Relaxed structures: I23 Bi12GeO20(100) on P21 HfZrO4(001) [ferroelectric hafnia (100)]

1 cell of Bi12GeO20(100) on 4 of HfZrO4(001), with [010] along [100]; the film is strained by +0.1% and −0.3% in the plane and +0.4% along its normal. The learned potential PET-MAD placed the film on the substrate, for up to three pairs of terminations. DFT then relaxed up to 6 Å on each side of the interface, with the rest of the substrate held and the rest of the film rigid, and the same atoms of each slab alone.

The interface (48 Bi, 4 Ge, 32 Hf, 208 O and 32 Zr atoms), relaxed in r2SCAN+rVV10:
324
Lattice="10.0787 0 0 0 10.1206 0 0 0 56" pbc="T T F"
O 0.007 1.216 7.3
O 5.047 1.216 7.3
O 0.007 6.276 7.3
O 5.047 6.276 7.3
O 2.485 3.902 7.49
O 7.525 3.902 7.49
O 2.485 8.962 7.49
O 7.525 8.962 7.49
Hf 1.207 2.496 8.23
Hf 6.246 2.496 8.23
Hf 1.207 7.556 8.23
Hf 6.246 7.556 8.23
Hf 3.809 0.032 8.412
Hf 8.849 0.032 8.412
Hf 3.809 5.092 8.412
Hf 8.849 5.092 8.412
O 2.71 1.572 9.096
O 7.749 1.572 9.096
O 2.71 6.633 9.096
O 7.749 6.633 9.096
O 0.101 3.769 9.337
O 5.141 3.769 9.337
O 0.101 8.83 9.337
O 5.141 8.83 9.337
O 0.096 1.246 9.884
O 5.136 1.246 9.884
O 0.096 6.306 9.884
O 5.136 6.306 9.884
O 2.776 4.206 10.225
O 7.816 4.206 10.225
O 2.776 9.267 10.225
O 7.816 9.267 10.225
Zr 3.832 2.51 10.84
Zr 8.871 2.51 10.84
Zr 3.832 7.57 10.84
Zr 8.871 7.57 10.84
Zr 1.189 0.005 11.132
Zr 6.229 0.005 11.132
Zr 1.189 5.065 11.132
Zr 6.229 5.065 11.132
O 2.172 1.769 11.721
O 7.212 1.769 11.721
O 2.172 6.83 11.721
O 7.212 6.83 11.721
O 4.861 3.786 12.155
O 9.9 3.786 12.155
O 4.861 8.846 12.155
O 9.9 8.846 12.155
O 4.843 1.26 12.459
O 9.882 1.26 12.459
O 4.843 6.321 12.459
O 9.882 6.321 12.459
O 2.172 4.335 12.938
O 7.211 4.335 12.938
O 2.172 9.395 12.938
O 7.211 9.395 12.938
Hf 1.163 2.516 13.46
Hf 6.202 2.516 13.46
Hf 1.163 7.576 13.46
Hf 6.202 7.576 13.46
Hf 3.87 5.046 13.795
Hf 8.909 5.046 13.795
Hf 3.87 10.106 13.795
Hf 8.909 10.106 13.795
O 2.861 1.805 14.317
O 7.9 1.805 14.317
O 2.861 6.865 14.317
O 7.9 6.865 14.317
O 0.201 3.782 14.843
O 5.24 3.782 14.843
O 0.201 8.843 14.843
O 5.24 8.843 14.843
O 0.192 1.254 15.012
O 5.231 1.254 15.012
O 0.192 6.314 15.012
O 5.231 6.314 15.012
O 2.894 4.362 15.555
O 7.934 4.362 15.555
O 2.894 9.422 15.555
O 7.934 9.422 15.555
Zr 3.859 2.51 16.086
Zr 8.898 2.51 16.086
Zr 3.859 7.57 16.086
Zr 8.898 7.57 16.086
Zr 1.175 5.04 16.416
Zr 6.215 5.04 16.416
Zr 1.175 10.1 16.416
Zr 6.215 10.1 16.416
O 2.14 1.832 16.946
O 7.179 1.832 16.946
O 2.14 6.892 16.946
O 7.179 6.892 16.946
O 4.842 3.784 17.489
O 9.881 3.784 17.489
O 4.842 8.844 17.489
O 9.881 8.844 17.489
O 4.833 1.252 17.659
O 9.872 1.252 17.659
O 4.833 6.313 17.659
O 9.872 6.313 17.659
O 2.173 4.335 18.184
O 7.212 4.335 18.184
O 2.173 9.395 18.184
O 7.212 9.395 18.184
Hf 1.164 2.516 18.706
Hf 6.203 2.516 18.706
Hf 1.164 7.576 18.706
Hf 6.203 7.576 18.706
Hf 3.871 5.046 19.042
Hf 8.91 5.046 19.042
Hf 3.871 10.106 19.042
Hf 8.91 10.106 19.042
O 2.862 1.805 19.564
O 7.901 1.805 19.564
O 2.862 6.865 19.564
O 7.901 6.865 19.564
O 0.202 3.782 20.089
O 5.241 3.782 20.089
O 0.202 8.843 20.089
O 5.241 8.843 20.089
O 0.193 1.254 20.259
O 5.232 1.254 20.259
O 0.193 6.314 20.259
O 5.232 6.314 20.259
O 2.895 4.362 20.802
O 7.935 4.362 20.802
O 2.895 9.422 20.802
O 7.935 9.422 20.802
Zr 3.86 2.51 21.332
Zr 8.899 2.51 21.332
Zr 3.86 7.57 21.332
Zr 8.899 7.57 21.332
Zr 1.176 5.04 21.663
Zr 6.216 5.04 21.663
Zr 1.176 10.1 21.663
Zr 6.216 10.1 21.663
O 2.141 1.832 22.193
O 7.18 1.832 22.193
O 2.141 6.892 22.193
O 7.18 6.892 22.193
O 4.839 3.801 22.687
O 9.893 3.775 22.727
O 9.906 8.834 22.691
O 4.851 8.861 22.678
O 9.854 1.234 22.931
O 4.851 6.316 22.949
O 9.86 6.3 22.941
O 4.867 1.286 22.994
O 2.163 4.315 23.435
O 7.256 4.302 23.394
O 7.26 9.319 23.409
O 2.178 9.411 23.45
Hf 1.15 2.52 23.969
Hf 6.255 2.565 23.987
Hf 1.141 7.58 23.954
Hf 6.234 7.587 23.969
Hf 3.831 0.072 24.303
Hf 8.944 5.009 24.323
Hf 3.806 5.073 24.275
Hf 8.892 10.061 24.296
O 2.846 6.877 24.758
O 7.807 1.623 24.886
O 2.78 1.802 24.945
O 7.832 6.696 24.94
O 5.144 3.824 25.215
O 5.208 8.935 25.185
O 0.111 8.79 25.258
O 0.171 3.744 25.354
O 0.18 1.222 25.494
O 0.235 6.267 25.587
O 5.194 6.348 25.584
O 5.192 1.329 25.758
O 7.769 4.075 25.915
O 2.776 4.348 26.144
O 2.853 9.405 26.073
O 7.834 9.197 26.158
Zr 3.831 7.703 26.436
Zr 8.922 2.466 26.632
Zr 3.885 2.741 26.697
Zr 6.318 5.089 26.741
Zr 9.04 7.555 26.657
Zr 6.255 0.053 26.949
Zr 1.272 0.285 26.921
Zr 1.109 5.105 27.209
O 2.503 6.719 27.512
O 7.599 1.37 27.628
O 7.363 6.521 27.652
O 2.799 1.467 27.766
O 5.203 8.521 27.775
O 0.178 9.006 27.838
O 5.143 3.915 27.885
O 9.509 4.034 27.915
O 0.131 1.572 28.08
O 9.974 6.494 28.218
O 5.528 0.715 29.038
O 2.007 4.585 29.135
Bi 3.692 5.937 29.423
Bi 3.782 9.631 29.461
Bi 6.922 7.887 29.659
Bi 9.12 1.092 29.804
O 7.605 2.924 29.862
Bi 8.876 4.629 29.895
Bi 0.404 7.963 29.863
O 2.376 7.426 30.289
Bi 5.69 2.421 30.543
O 6.793 5.952 30.455
O 5.027 8.152 30.505
O 10.035 2.845 30.614
O 1.005 10.091 30.551
Bi 2.02 3.016 30.898
O 3.799 0.507 31.346
O 3.897 5.076 31.371
O 7.847 8.67 31.612
O 9.952 6.716 31.866
O 6.53 1.307 32.136
Bi 5.671 5.962 32.425
O 1.409 4.266 32.49
Bi 2.056 9.823 32.486
O 6.439 4.078 32.692
O 1.383 1.614 32.788
Bi 2.116 6.203 32.83
Ge 8.885 7.811 32.76
Bi 5.684 9.631 32.822
O 9.891 8.95 33.658
O 7.855 6.862 33.815
O 4.033 0.405 34.008
O 3.802 5.349 34.037
Bi 8.808 1.07 34.417
Bi 9.11 4.721 34.417
Bi 2.155 2.744 34.486
Bi 5.688 3.054 34.486
O 0.853 5.984 34.622
O 6.982 9.932 34.627
O 7.611 2.768 35.22
O 0.23 3.025 35.218
O 5.268 7.815 35.169
O 2.571 8.096 35.165
O 1.95 0.919 35.73
O 5.888 4.874 35.732
Bi 4.086 6.125 35.937
Bi 0.637 7.787 35.896
Bi 7.201 8.124 35.898
Bi 3.749 9.789 35.938
O 9.094 0.341 36.358
O 8.825 5.452 36.357
O 4.978 1.932 36.691
O 2.859 3.853 36.689
Bi 0.689 1.118 37.57
Bi 7.153 4.675 37.571
O 1.421 6.604 37.594
O 6.419 9.31 37.593
Ge 3.92 2.895 37.73
O 6.422 6.606 37.841
O 1.424 9.308 37.841
Bi 7.13 1.132 37.863
Bi 0.71 4.661 37.867
O 2.958 1.835 38.766
O 4.88 3.958 38.763
O 8.848 0.368 39.063
O 9.066 5.422 39.064
Bi 3.769 6.131 39.492
Bi 4.07 9.781 39.492
Bi 7.194 7.804 39.562
Bi 0.648 8.114 39.561
O 5.892 0.924 39.697
O 1.943 4.872 39.703
O 0.228 2.755 40.244
O 7.61 3.035 40.24
O 2.572 7.828 40.295
O 5.269 8.085 40.293
O 6.989 5.979 40.806
O 0.848 9.935 40.807
Bi 9.125 1.065 41.013
Bi 5.676 2.727 40.972
Bi 2.162 3.064 40.974
Bi 8.788 4.729 41.014
O 3.786 0.392 41.433
O 4.054 5.401 41.433
O 10.018 6.993 41.766
O 7.898 8.914 41.764
Bi 5.728 6.179 42.645
Bi 2.113 9.735 42.646
O 6.46 1.544 42.67
O 1.379 4.25 42.668
Ge 8.959 7.955 42.805
O 1.382 1.546 42.916
O 6.463 4.248 42.917
Bi 2.091 6.193 42.938
Bi 5.75 9.721 42.942
O 7.985 6.853 43.799
O 9.932 9.061 43.795
O 4.071 0.402 44.186
O 3.769 5.393 44.185
Bi 9.052 4.891 44.548
Bi 8.87 0.9 44.551
Bi 2.232 2.732 44.601
Bi 5.614 3.061 44.602
O 0.662 6.147 44.566
O 7.179 9.767 44.569
O 5.244 7.879 45.272
O 2.596 8.028 45.273
O 7.417 2.387 45.531
O 0.427 3.403 45.528
O 1.875 0.978 45.871
O 5.968 4.815 45.871
Bi 4.016 6.211 46.14
Bi 3.82 9.704 46.14
Bi 0.71 7.839 46.203
Bi 7.131 8.066 46.199
O 9.015 0.435 46.611
O 8.911 5.355 46.607
O 5.007 1.971 46.766
O 2.833 3.819 46.765
O 1.605 6.253 47.284
O 6.233 9.655 47.275
Bi 7.121 1.36 47.463
Bi 0.718 4.427 47.464
Bi 1.057 0.923 47.85
Ge 3.921 2.896 47.841
O 6.152 6.792 47.772
O 1.683 9.122 47.775
Bi 6.782 4.868 47.851
O 2.911 1.764 48.681
O 4.933 4.027 48.681

The strained slab of I23 Bi12GeO20(100) alone (48 Bi, 4 Ge and 80 O atoms), relaxed in r2SCAN+rVV10:
132
Lattice="10.0787 0 0 0 10.1206 0 0 0 33.6" pbc="T T F"
Bi 7.128 6.883 6.872
O 8.984 5.714 7.188
O 8.424 8.513 7.183
Bi 4.278 9.605 7.381
Bi 3.65 6.115 7.564
Bi 0.455 7.369 7.647
O 5.36 7.881 7.846
O 6.087 0.583 7.935
O 7.382 3.05 7.978
O 2.751 7.934 8.049
O 1.678 5.394 8.082
Bi 8.585 0.287 8.206
O 10.039 2.78 8.289
O 0.533 9.632 8.647
O 6.84 5.891 8.697
Bi 5.631 2.466 8.859
Bi 1.832 3.165 8.923
Bi 8.669 4.423 8.881
O 3.699 0.356 9.186
O 4.03 5.405 9.458
O 9.943 7.029 9.684
O 7.987 9.302 9.949
Bi 1.938 9.746 10.295
Bi 5.783 6.166 10.549
O 6.404 1.565 10.621
O 1.449 1.621 10.688
O 1.34 4.248 10.691
Ge 8.986 8.075 10.752
O 6.471 4.242 10.852
Bi 2.143 6.183 10.89
Bi 5.695 9.72 10.924
O 7.946 7.016 11.678
O 10.047 8.983 11.811
O 4.069 0.413 12.08
O 3.767 5.389 12.086
Bi 8.804 1.079 12.475
Bi 2.151 2.752 12.544
Bi 5.684 3.062 12.544
Bi 9.106 4.729 12.475
O 0.849 5.993 12.68
O 6.978 9.94 12.686
O 5.264 7.824 13.227
O 2.567 8.104 13.223
O 7.607 2.776 13.278
O 0.226 3.033 13.276
O 1.947 0.927 13.789
O 5.884 4.883 13.79
Bi 4.082 6.134 13.995
Bi 0.633 7.796 13.955
Bi 7.198 8.132 13.956
Bi 3.745 9.797 13.996
O 9.09 0.349 14.416
O 8.821 5.46 14.416
O 4.974 1.941 14.749
O 2.855 3.862 14.747
Bi 0.685 1.127 15.628
Bi 7.149 4.683 15.629
O 1.417 6.613 15.652
O 6.415 9.319 15.651
Ge 3.916 2.903 15.788
Bi 7.127 1.141 15.921
Bi 0.707 4.669 15.925
O 6.418 6.615 15.899
O 1.42 9.316 15.9
O 2.954 1.843 16.824
O 4.876 3.967 16.822
O 8.845 0.376 17.122
O 9.062 5.43 17.122
Bi 3.765 6.139 17.551
Bi 7.191 7.812 17.62
Bi 0.645 8.123 17.619
Bi 4.067 9.789 17.55
O 5.889 0.932 17.755
O 1.939 4.88 17.761
O 0.225 2.763 18.302
O 7.606 3.044 18.298
O 2.568 7.837 18.354
O 5.266 8.093 18.352
O 6.986 5.988 18.864
O 0.845 9.943 18.866
Bi 5.673 2.735 19.03
Bi 2.158 3.072 19.032
Bi 9.122 1.073 19.071
Bi 8.785 4.737 19.072
O 3.782 0.4 19.491
O 4.051 5.409 19.492
O 10.014 7.001 19.824
O 7.895 8.922 19.823
O 6.457 1.552 20.728
O 1.376 4.258 20.727
Bi 5.724 6.187 20.704
Bi 2.11 9.743 20.704
Ge 8.955 7.963 20.864
O 1.379 1.554 20.975
O 6.46 4.256 20.975
Bi 2.087 6.201 20.997
Bi 5.746 9.73 21
O 7.982 6.862 21.857
O 9.929 9.069 21.853
O 4.067 0.41 22.244
O 3.765 5.401 22.243
Bi 8.867 0.908 22.609
Bi 9.049 4.9 22.607
O 0.658 6.155 22.624
O 7.175 9.775 22.627
Bi 2.228 2.741 22.66
Bi 5.61 3.07 22.661
O 5.241 7.888 23.33
O 2.592 8.037 23.331
O 7.413 2.395 23.589
O 0.423 3.412 23.587
O 1.871 0.987 23.929
O 5.965 4.823 23.929
Bi 4.013 6.219 24.198
Bi 3.817 9.712 24.198
Bi 0.706 7.847 24.261
Bi 7.128 8.075 24.257
O 9.011 0.444 24.67
O 8.907 5.363 24.666
O 5.003 1.979 24.824
O 2.829 3.828 24.823
O 1.601 6.262 25.342
O 6.229 9.663 25.333
Bi 7.117 1.369 25.522
Bi 0.714 4.435 25.523
O 6.149 6.8 25.831
O 1.68 9.13 25.834
Bi 1.053 0.932 25.908
Ge 3.917 2.904 25.899
Bi 6.779 4.877 25.909
O 2.907 1.773 26.739
O 4.929 4.036 26.74
